Relaxed surfaces of HfTi2AgS6 (P-31m)

Miller indices refer to the conventional cell with roughly a = 6.0 Å, c = 6.4 Å. A slab's termination, or an adsorbate's site, needn't be the most stable one. Unless it was free, the lattice is the bulk crystal's, which may come from another functional.

A (0001) slab with F added as an adsorbate (4 Ag, 1 F, 4 Hf, 24 S and 8 Ti atoms), relaxed in r2SCAN with the first 21 atoms held:
41
Lattice="6.0543 0 0 0 10.4864 0 0 0 27.7362" pbc="T T F"
Ag 0.008 0 6.531
S 3.95 0 7.999
S 1.058 1.831 7.998
S 4.072 3.431 7.988
S 0.925 5.243 7.985
S 4.072 7.056 7.988
S 1.058 8.656 7.998
Ti 6.032 3.529 9.427
Hf 3.013 5.243 9.365
Ti 6.032 6.957 9.427
Hf 0.014 0 9.492
Ti 3.051 1.781 9.453
Ti 3.051 8.705 9.453
S 2.106 0 10.881
S 5.016 1.817 10.892
S 1.978 3.443 10.859
S 5.098 5.243 10.872
S 1.978 7.043 10.859
S 5.016 8.669 10.892
Ag 0.026 0 12.644
Ag 3.001 5.243 12.592
S 0.856 5.243 14.248
S 3.999 3.397 14.267
S 3.999 7.089 14.267
S 4.141 0 14.575
S 0.944 1.627 14.61
S 0.944 8.86 14.61
Ti 5.968 3.47 15.686
Hf 2.934 5.243 15.666
Ti 5.968 7.017 15.686
Ti 3.036 1.71 15.801
Ti 3.036 8.776 15.801
Hf 6.031 0 16.65
S 5.067 5.243 17.116
S 1.895 3.463 17.164
S 1.895 7.024 17.164
S 4.858 2.136 17.297
S 4.858 8.351 17.297
S 2.386 0 17.352
F 5.975 0 18.586
Ag 3.008 5.243 18.659

A (0001) slab with F added as an adsorbate (4 Ag, 1 F, 4 Hf, 24 S and 8 Ti atoms), relaxed in r2SCAN with the first 21 atoms held:
41
Lattice="6.0543 0 0 0 10.4864 0 0 0 27.7362" pbc="T T F"
Ag 0.008 0 6.531
S 3.95 0 7.999
S 1.058 1.831 7.998
S 4.072 3.431 7.988
S 0.925 5.243 7.985
S 4.072 7.056 7.988
S 1.058 8.656 7.998
Ti 6.032 3.529 9.427
Hf 3.013 5.243 9.365
Ti 6.032 6.957 9.427
Hf 0.014 0 9.492
Ti 3.051 1.781 9.453
Ti 3.051 8.705 9.453
S 2.106 0 10.881
S 5.016 1.817 10.892
S 1.978 3.443 10.859
S 5.098 5.243 10.872
S 1.978 7.043 10.859
S 5.016 8.669 10.892
Ag 0.026 0 12.644
Ag 3.001 5.243 12.592
S 1.044 1.789 14.375
S 4.044 3.436 14.364
S 0.951 5.224 14.361
S 4.05 7.014 14.369
S 1.04 8.665 14.357
S 3.978 10.463 14.358
Ti 3.047 1.681 15.79
Ti 6.001 3.489 15.778
Ti 6.044 6.981 15.796
Ti 3.03 8.706 15.809
Hf 3.008 5.226 15.882
Hf 0.01 10.465 15.868
S 4.995 1.794 17.22
S 1.939 3.36 17.231
S 5.149 5.221 17.215
S 1.955 7.071 17.224
S 5.005 8.652 17.219
S 2.102 10.463 17.227
Ag 2.782 4.762 18.91
F 3.604 5.939 20.256

A (0001) slab (4 Ag, 4 Hf, 24 S and 8 Ti atoms), relaxed in r2SCAN with the first 21 atoms held:
40
Lattice="6.0543 0 0 0 10.4864 0 0 0 27.7362" pbc="T T F"
Ag 0.008 0 6.531
S 3.95 0 7.999
S 1.058 1.831 7.998
S 4.072 3.431 7.988
S 0.925 5.243 7.985
S 4.072 7.056 7.988
S 1.058 8.656 7.998
Ti 6.032 3.529 9.427
Hf 3.013 5.243 9.365
Ti 6.032 6.957 9.427
Hf 0.014 0 9.492
Ti 3.051 1.781 9.453
Ti 3.051 8.705 9.453
S 2.106 0 10.881
S 5.016 1.817 10.892
S 1.978 3.443 10.859
S 5.098 5.243 10.872
S 1.978 7.043 10.859
S 5.016 8.669 10.892
Ag 0.026 0 12.644
Ag 3.001 5.243 12.592
S 4.069 3.426 14.345
S 4.069 7.06 14.345
S 3.987 0 14.366
S 1.056 1.799 14.376
S 0.927 5.243 14.357
S 1.056 8.687 14.376
Hf 3.026 5.243 15.744
Ti 3.051 1.714 15.811
Ti 6.04 3.462 15.785
Ti 6.04 7.025 15.785
Ti 3.051 8.772 15.811
Hf 0.017 0 15.871
S 5.018 1.813 17.248
S 1.976 3.413 17.24
S 5.139 5.243 17.237
S 1.976 7.074 17.24
S 5.018 8.673 17.248
S 2.107 0 17.252
Ag 3.023 5.243 18.701
